Relaxed surfaces of Li3Ga6N7 (R-3m)

Miller indices refer to the conventional cell with roughly a = 3.2 Å, c = 55.7 Å. A slab's termination, or an adsorbate's site, needn't be the most stable one. Unless it was free, the lattice is the bulk crystal's, which may come from another functional.

A (0001) slab (12 Ga, 6 Li and 14 N atoms), relaxed in r2SCAN:
32
Lattice="3.2384 0 0 0 5.609 0 0 0 32.5149" pbc="T T F"
Li 0 0.099 7.483
N 1.619 4.737 8.5
N 0 1.813 8.62
Ga 0 3.69 9
Ga 1.619 0.977 9.21
N 0 3.74 11.113
N 1.619 0.934 11.219
Ga 1.619 4.659 11.631
Ga 0 1.886 11.661
N 0 1.875 13.709
N 1.619 4.668 13.697
Ga 1.619 0.932 14.205
Ga 0 3.741 14.221
Li 0 1.867 15.772
Li 1.619 4.676 15.778
N 1.619 0.935 16.257
N 0 3.739 16.257
Li 0 0.003 16.743
Li 1.619 2.802 16.737
Ga 1.619 0.938 18.31
Ga 0 3.737 18.294
N 1.619 2.811 18.818
N 0 5.604 18.806
Ga 1.619 2.82 20.884
Ga 0 5.593 20.853
N 1.619 0.935 21.296
N 0 3.739 21.402
Ga 1.619 0.893 23.305
Ga 0 3.789 23.515
N 0 0.056 23.895
N 1.619 2.742 24.015
Li 0 1.771 25.031

A (0001) slab (6 Ga, 3 Li and 7 N atoms), relaxed in r2SCAN with the first 7 atoms held:
16
Lattice="3.2384 0 0 -1.6192 2.8045 0 0 0 30.9523" pbc="T T F"
Ga 1.619 0.935 12.124
N 0 1.87 12.604
Ga 0 1.87 14.657
N 1.619 0.935 15.213
Li 0 0 16.739
N 0 1.87 18.265
Ga 1.619 0.935 18.821
Li 0 0 6.737
N 0 1.87 7.534
Li 1.619 0.935 7.962
Ga 0 1.87 9.533
N 1.619 0.935 10.109
N 1.619 0.935 20.906
Ga 0 1.87 21.347
N 0 1.87 23.473
Ga 1.619 0.935 23.905
